Relaxed surfaces of In4AsSe3 (I4/mmm)

Miller indices refer to the conventional cell with roughly a = 5.8 Å, c = 11.6 Å. A slab's termination, or an adsorbate's site, needn't be the most stable one. Unless it was free, the lattice is the bulk crystal's, which may come from another functional.

A (001) slab (3 As, 12 In and 9 Se atoms), relaxed in r2SCAN+rVV10 with the first 8 atoms held:
24
Lattice="5.7627 0 0 0 5.7627 0 0 0 28.8841" pbc="T T F"
Se 0 0 12.957
In 2.881 0 12.957
In 0 2.881 12.957
As 2.881 2.881 12.957
In 2.881 2.881 15.775
In 0 0 15.927
Se 2.881 0 15.851
Se 0 2.881 15.851
As 0 0 7.069
In 2.881 0 7.212
In 0 2.881 7.212
Se 2.881 2.881 7.38
In 0 0 9.836
Se 2.881 0 10.086
Se 0 2.881 10.086
In 2.881 2.881 10.138
As 0 0 18.727
Se 2.881 2.881 18.714
In 2.881 0 18.883
In 0 2.881 18.883
In 0 0 21.513
In 2.881 2.881 21.622
Se 2.881 0 21.794
Se 0 2.881 21.794

A (112) slab (4 As, 16 In and 12 Se atoms), relaxed in r2SCAN+rVV10 with the first 12 atoms held:
32
Lattice="7.0778 0 0 0 8.1497 0 0 0 27.6671" pbc="T T F"
Se 4.732 0 12.168
Se 1.193 2.037 12.168
As 4.732 4.075 12.168
Se 1.193 6.112 12.168
In 3.559 2.037 13.834
In 7.035 4.075 13.79
In 3.559 6.112 13.834
In 0.082 0 13.877
As 2.386 0 15.499
Se 5.925 2.037 15.499
Se 2.386 4.075 15.499
Se 5.925 6.112 15.499
In 4.833 8.096 7.125
In 1.104 2.005 7.169
Se 3.523 2.027 8.952
Se 0.103 4.092 9.011
Se 3.542 6.138 8.957
As 7.009 0.05 9.075
In 2.326 8.132 10.331
In 5.934 2.106 10.435
In 5.86 6.11 10.402
In 2.417 4.097 10.458
In 4.7 0.023 17.209
In 1.184 6.181 17.232
In 1.258 2.036 17.265
In 4.792 4.057 17.336
As 0.109 4.125 18.592
Se 7.015 0.018 18.656
Se 3.576 2.064 18.71
Se 3.594 6.102 18.715
In 2.285 4.021 20.542
In 6.014 6.079 20.499

A (301) slab (12 As, 48 In and 36 Se atoms), relaxed in r2SCAN+rVV10:
96
Lattice="5.7627 0 0 0 35.1978 0 0 0 25.7098" pbc="T T F"
Se 0 5.966 7.147
In 2.881 5.88 7.448
Se 0 26.336 7.358
In 2.881 26.547 7.512
Se 2.881 8.682 7.607
In 0 8.613 7.835
In 0 29.084 8.05
As 2.881 29.313 8.084
As 0 11.411 8.166
In 2.881 11.446 8.204
Se 2.881 14.297 8.454
Se 0 32.17 8.472
In 0 14.202 8.643
In 2.881 31.999 8.716
Se 0 17.048 8.851
Se 2.881 34.829 9.042
In 2.881 17.078 9.219
Se 2.881 19.907 9.229
In 0 19.982 9.431
In 0 34.746 9.413
Se 0 2.339 9.531
In 2.881 2.395 9.77
In 0 5.199 9.883
In 2.881 22.776 9.91
As 0 22.792 9.964
In 0 25.579 10.003
As 2.881 5.192 10.192
Se 2.881 25.787 10.307
In 2.881 8.062 10.485
Se 0 8.11 10.576
Se 0 28.613 10.839
In 2.881 28.612 10.76
In 0 10.951 10.898
Se 2.881 11.025 10.973
In 2.881 13.889 11.32
In 0 31.506 11.299
Se 0 13.756 11.435
Se 2.881 31.454 11.453
In 0 16.664 11.76
As 2.881 16.62 11.964
In 2.881 34.294 11.984
In 2.881 19.493 12.117
As 0 34.262 12.104
Se 0 19.529 12.224
In 0 1.865 12.457
Se 2.881 1.935 12.531
In 0 22.381 12.686
Se 2.881 22.409 12.724
Se 0 4.721 12.986
In 2.881 4.749 13.023
Se 0 25.195 13.179
In 2.881 25.265 13.253
Se 2.881 7.602 13.485
In 0 7.637 13.593
As 2.881 28.066 13.606
As 0 10.51 13.746
In 0 28.033 13.725
In 2.881 10.466 13.95
Se 2.881 13.374 14.274
Se 0 30.874 14.256
In 0 13.241 14.39
In 2.881 30.822 14.41
Se 0 16.105 14.737
In 2.881 16.179 14.812
In 0 33.716 14.95
Se 2.881 33.715 14.871
Se 2.881 19.02 15.133
In 0 19.068 15.225
Se 0 1.343 15.403
As 0 21.938 15.518
In 2.881 1.551 15.707
As 2.881 4.338 15.746
In 0 4.354 15.8
In 2.881 21.931 15.826
In 0 24.735 15.94
Se 2.881 24.791 16.178
In 2.881 7.148 16.279
In 2.881 27.582 16.297
Se 0 7.223 16.48
In 0 10.052 16.49
Se 0 27.499 16.668
Se 2.881 10.082 16.859
In 0 30.329 16.994
In 2.881 12.928 17.066
Se 2.881 30.158 17.238
Se 0 12.833 17.256
In 0 15.684 17.506
As 2.881 15.719 17.544
As 0 33.015 17.626
In 2.881 33.244 17.66
In 2.881 18.517 17.875
Se 0 18.448 18.103
In 0 0.583 18.198
In 0 21.25 18.262
Se 2.881 0.794 18.352
Se 2.881 21.164 18.562

A (107) slab (14 As, 56 In and 42 Se atoms), relaxed in r2SCAN+rVV10:
112
Lattice="5.7627 0 0 0 41.9664 0 0 0 25.4654" pbc="T T F"
As 0 41.642 7.107
In 2.881 41.821 7.371
Se 2.881 30.311 7.456
Se 0 8.952 7.591
In 0 30.188 7.59
In 2.881 8.912 7.818
In 2.881 17.855 7.874
Se 0 18.088 7.904
Se 0 27.374 8.059
In 2.881 27.561 8.264
In 0 39.212 8.263
Se 2.881 6.144 8.396
Se 2.881 39.214 8.41
As 2.881 15.08 8.517
In 0 6.344 8.625
In 0 15.362 8.635
As 0 36.465 8.621
Se 2.881 24.538 8.832
In 2.881 36.425 8.901
In 0 24.656 9.032
Se 0 3.432 9.302
In 0 0.693 9.642
In 2.881 3.607 9.603
In 0 33.733 9.587
Se 0 12.557 9.713
In 2.881 12.594 9.688
Se 0 21.7 9.655
In 2.881 21.852 9.789
Se 2.881 33.746 9.844
Se 2.881 0.74 10.127
In 2.881 30.919 10.14
In 0 9.825 10.222
As 0 30.915 10.311
As 2.881 9.896 10.446
In 0 19.055 10.46
Se 2.881 18.861 10.552
In 0 28.109 10.884
Se 2.881 28.157 11.05
Se 0 40.043 10.954
In 2.881 40.052 11.048
In 2.881 16.103 11.111
Se 0 7.149 11.329
In 2.881 7.066 11.254
In 0 37.168 11.333
Se 0 16.15 11.367
In 2.881 25.322 11.581
Se 2.881 37.224 11.637
As 0 25.358 11.758
In 0 4.303 12.099
As 2.881 4.352 12.262
In 0 13.484 12.332
Se 2.881 13.47 12.319
In 0 22.562 12.386
Se 0 34.467 12.351
Se 2.881 22.621 12.531
In 2.881 34.482 12.505
Se 0 1.555 12.934
In 0 31.66 12.961
In 2.881 1.613 13.079
Se 0 10.705 13.146
In 2.881 10.692 13.133
Se 2.881 31.675 13.115
As 0 19.823 13.204
In 2.881 19.873 13.367
As 2.881 40.784 13.708
Se 0 28.917 13.829
In 0 40.819 13.884
Se 2.881 8.025 14.098
Se 2.881 17.027 14.137
In 2.881 28.974 14.133
In 0 17.109 14.211
In 0 8.073 14.355
In 0 26.09 14.417
Se 0 37.984 14.415
Se 2.881 26.099 14.512
In 2.881 38.033 14.582
Se 0 5.315 14.914
In 2.881 5.12 15.006
As 0 14.28 15.019
In 2.881 14.35 15.243
As 2.881 35.227 15.155
Se 0 23.436 15.338
In 0 35.223 15.325
Se 0 32.395 15.622
In 0 2.323 15.677
Se 2.881 2.476 15.81
In 0 11.581 15.778
Se 2.881 11.618 15.752
In 2.881 23.482 15.823
In 0 20.568 15.862
In 2.881 32.408 15.878
Se 2.881 20.743 16.163
In 2.881 41.485 16.433
In 0 29.717 16.565
Se 0 41.603 16.633
In 2.881 8.813 16.83
In 2.881 17.832 16.84
As 2.881 29.677 16.844
As 0 9.095 16.949
Se 0 18.031 17.069
Se 0 26.928 17.056
In 2.881 26.93 17.203
In 0 38.581 17.202
Se 2.881 38.768 17.407
Se 2.881 6.088 17.561
In 0 6.321 17.592
In 0 15.263 17.647
Se 2.881 15.223 17.875
In 2.881 35.954 17.875
Se 0 35.831 18.01
In 0 24.321 18.095
As 2.881 24.499 18.358

A (301) slab (6 As, 24 In and 18 Se atoms), relaxed in r2SCAN+rVV10 with the first 20 atoms held:
48
Lattice="5.7627 0 0 -2.8813 17.5989 0 0 0 25.2361" pbc="T T F"
In 2.881 8.017 10.474
Se 0 8.092 10.486
In 0 10.946 10.96
Se 2.881 10.946 10.96
Se 0 13.801 11.434
In 2.881 13.876 11.446
In 0 16.655 11.907
As 2.881 16.655 11.907
In 0 1.836 12.369
Se 2.881 1.911 12.381
Se 0 4.766 12.855
In 2.881 4.766 12.855
Se 2.881 7.62 13.329
In 0 7.695 13.341
As 0 10.475 13.802
In 2.881 10.475 13.802
In 0 13.254 14.264
Se 2.881 13.329 14.276
Se 0 16.184 14.75
In 2.881 16.184 14.75
Se 0.001 6.024 7.049
In 2.882 5.939 7.335
Se 2.881 8.718 7.586
In 0 8.68 7.757
As 0 11.453 8.209
In 2.881 11.5 8.189
Se 2.881 14.36 8.47
In 0 14.264 8.629
Se 0 17.14 8.916
In 2.882 17.102 9.197
Se 0.001 2.337 9.407
In 2.882 2.343 9.625
In 0.001 5.16 9.749
As 2.883 5.188 10.057
Se -0.001 1.406 15.285
In 2.881 1.583 15.565
In 0 4.392 15.646
As 2.881 4.377 15.578
In 2.881 7.161 16.144
Se 0 7.242 16.332
In 0 10.034 16.482
Se 2.881 9.987 16.801
In 2.881 12.806 17.032
Se -0.001 12.687 17.229
As 2.881 15.521 17.459
In 0 15.704 17.53
In 0 0.653 18.085
Se 2.882 0.858 18.223

A (116) slab (6 As, 24 In and 18 Se atoms), relaxed in r2SCAN+rVV10:
48
Lattice="8.1497 0 0 0 13.5251 0 0 0 24.8012" pbc="T T F"
In 6.138 1.631 6.966
In 4.082 8.566 7.1
As 8.073 13.03 7.87
Se 2.093 6.603 8.077
Se 6.059 6.565 8.061
Se 4.083 13.452 8.216
In 2.011 11.713 9.023
In 4.071 5.044 9.104
In 0.006 5.093 9.129
In 6.072 11.738 9.052
Se 2.068 3.037 9.722
Se 6.111 3.003 9.697
As 4.094 9.869 9.768
Se 0.008 9.805 9.987
In 0.034 1.083 10.1
In 6.117 7.936 10.543
In 4.073 1.27 10.578
In 2.029 7.948 10.555
Se 2.009 12.899 11.512
Se 6.154 12.892 11.542
Se 4.076 6.149 11.604
As 0.008 6.145 11.669
In 2.032 4.268 12.319
In 4.076 11.085 12.315
In 6.107 4.368 12.483
In 0.001 11.075 12.486
As 4.083 2.49 13.132
Se 0.001 2.486 13.198
Se 2.079 9.268 13.259
Se 6.084 9.262 13.289
In 6.103 0.687 14.247
In 8.147 7.366 14.223
In 2.042 0.699 14.259
In 4.108 7.553 14.701
Se 4.083 12.356 14.814
As 0.019 12.292 15.033
Se 2.036 5.632 15.105
Se 6.142 5.599 15.079
In 4.081 3.542 15.673
In 8.145 3.591 15.698
In 1.998 10.423 15.75
In 6.086 10.448 15.778
Se 0.008 8.708 16.585
Se 6.167 2.032 16.724
Se 1.985 2.07 16.74
As 3.998 9.131 16.932
In 0.007 0.069 17.701
In 2.064 7.004 17.835

A (101) slab (6 As, 24 In and 18 Se atoms), relaxed in r2SCAN+rVV10:
48
Lattice="5.7627 0 0 0 12.9295 0 0 0 29.8159" pbc="T T F"
In 2.881 5.008 7.341
Se 0 5.352 7.308
In 2.881 1.914 7.83
Se 0 1.399 8.425
Se 2.881 7.681 8.535
In 0 7.714 8.665
In 0 3.814 9.646
As 0 10.295 9.807
In 2.881 10.272 9.809
As 2.881 3.917 10.04
In 0 12.925 10.727
Se 2.881 0.005 11.037
In 2.881 6.43 11.018
Se 0 6.514 11.182
Se 0 2.604 12.344
In 0 9.13 12.308
In 2.881 2.512 12.355
Se 2.881 9.081 12.431
Se 0 11.658 13.639
In 2.881 11.749 13.605
In 0 5.233 13.695
Se 2.881 5.273 13.66
In 0 1.318 14.835
As 2.881 1.303 14.885
As 0 7.817 14.931
In 2.881 7.803 14.981
In 2.881 3.888 16.121
Se 0 3.848 16.156
In 0 10.301 16.211
Se 2.881 10.392 16.177
Se 0 0.039 17.385
Se 2.881 6.517 17.472
In 0 6.609 17.461
In 2.881 12.92 17.508
Se 2.881 2.606 18.634
In 0 2.691 18.798
Se 0 9.115 18.779
In 2.881 9.125 19.089
As 0 5.204 19.776
In 0 11.778 20.006
As 2.881 11.755 20.008
In 2.881 5.307 20.17
In 2.881 1.406 21.151
Se 0 1.439 21.281
Se 2.881 7.722 21.391
In 0 7.207 21.986
Se 2.881 3.768 22.508
In 0 4.112 22.475

A (116) slab (6 As, 24 In and 18 Se atoms), relaxed in r2SCAN+rVV10 with the first 20 atoms held:
48
Lattice="8.1497 0 0 0 13.5251 0 0 0 26.4759" pbc="T T F"
As 0 6.159 11.529
Se 4.075 6.159 11.529
Se 2.037 12.922 11.529
Se 6.112 12.922 11.529
In 4.075 11.048 12.332
In 2.037 4.318 12.401
In 6.112 4.318 12.401
In 0 11.113 12.469
Se 0 2.476 13.272
As 4.075 2.476 13.272
Se 2.037 9.239 13.272
Se 6.112 9.239 13.272
In 2.037 0.635 14.144
In 6.112 0.635 14.144
In 0 7.365 14.075
In 4.075 7.43 14.213
Se 2.037 5.556 15.016
Se 6.112 5.556 15.016
As 0 12.318 15.016
Se 4.075 12.318 15.016
In 6.167 1.726 7.064
As 8.097 13.155 8.061
Se 4.078 0.05 8.306
In 0.046 5.02 8.824
In 2.051 11.731 9.041
In 6.038 11.764 9.054
As 4.084 9.907 9.717
Se 6.193 2.991 9.82
Se 1.965 3.028 9.893
Se 0.011 9.847 9.951
In 0.035 1.196 10.254
In 4.06 1.422 10.645
In 2.047 8.05 10.734
In 6.095 8.039 10.714
In 4.12 3.592 15.842
In 8.119 3.646 15.957
In 1.976 10.458 16.07
In 6.148 10.45 16.069
Se 0.017 8.623 16.553
As 4.034 8.816 16.587
Se 2.093 1.777 16.927
Se 6.065 1.763 16.963
In 0.008 13.433 17.475
In 4.061 13.408 17.492
In 2.103 6.825 17.704
Se 2.067 11.841 18.489
Se 6.058 11.834 18.479
In 4.105 9.734 19.383

A (107) slab (7 As, 28 In and 21 Se atoms), relaxed in r2SCAN+rVV10 with the first 20 atoms held:
56
Lattice="5.7627 0 0 -2.8813 20.9832 0 0 0 25.0681" pbc="T T F"
In 0 0.423 10.746
Se 2.881 0.423 10.746
In 0 9.508 11.07
Se 2.881 9.529 11.143
In 0 18.636 11.541
As 2.881 18.636 11.541
Se 0 6.76 11.938
In 2.881 6.781 12.011
Se 0 15.867 12.335
In 2.881 15.867 12.335
In 0 3.969 12.659
Se 2.881 3.99 12.733
In 0 13.097 13.13
As 2.881 13.097 13.13
Se 0 1.221 13.527
In 2.881 1.242 13.601
Se 0 10.327 13.925
In 2.881 10.327 13.925
In 2.881 19.413 14.249
Se 0 19.434 14.322
Se 2.88 2.423 7.107
In -0.001 2.316 7.312
In 0 11.291 7.656
Se 2.882 11.526 7.679
Se 2.88 20.537 7.803
In -0.001 20.704 7.992
As 0.001 8.568 8.399
In 2.881 8.816 8.39
Se -0.002 17.823 8.665
In 2.881 17.907 8.883
In 0 5.985 9.296
Se 2.88 5.952 9.366
Se 2.881 15.056 9.503
In -0.001 15.177 9.614
In 2.881 3.204 9.754
As 0 3.232 9.968
In 2.882 12.41 10.297
Se 0.001 12.248 10.363
As 2.881 7.52 14.677
In 0.001 7.569 14.922
Se 2.882 16.756 15.183
In 2.882 4.733 15.443
Se 0 4.76 15.356
In 0.001 16.739 15.687
In 2.881 13.83 15.77
Se 0.001 14.016 16.01
In 0.001 2.077 16.239
As 2.881 2.025 16.326
In 0.001 11.051 16.684
Se 2.882 11.22 16.841
Se 2.884 20.328 16.912
In 0.001 20.304 16.984
In 2.882 8.442 17.339
Se 0.001 8.362 17.568
In 2.882 17.705 17.919
As 0.001 17.875 18.165

A (101) slab (3 As, 12 In and 9 Se atoms), relaxed in r2SCAN+rVV10 with the first 8 atoms held:
24
Lattice="5.7627 0 0 -2.8813 6.4648 0 0 0 28.5263" pbc="T T F"
Se 0 2.612 12.329
In 2.881 2.612 12.329
Se 2.881 5.202 13.618
In 0 5.271 13.652
In 0 1.328 14.908
As 2.881 1.328 14.908
In 2.881 3.85 16.164
Se 0 3.918 16.198
Se 0 5.349 7.143
In 2.881 5.195 7.293
Se 0 1.382 8.416
In 2.881 1.308 8.495
In 0 3.938 9.55
As 2.881 3.896 9.849
In 0 0.022 10.918
Se 2.881 0.014 11.034
Se 0 0.069 17.447
In 2.881 0.07 17.51
Se 2.881 2.623 18.693
In 0 2.757 18.944
As 0 5.278 19.946
In 2.881 5.449 20.087
In 2.881 1.299 21.284
Se 0 1.484 21.359
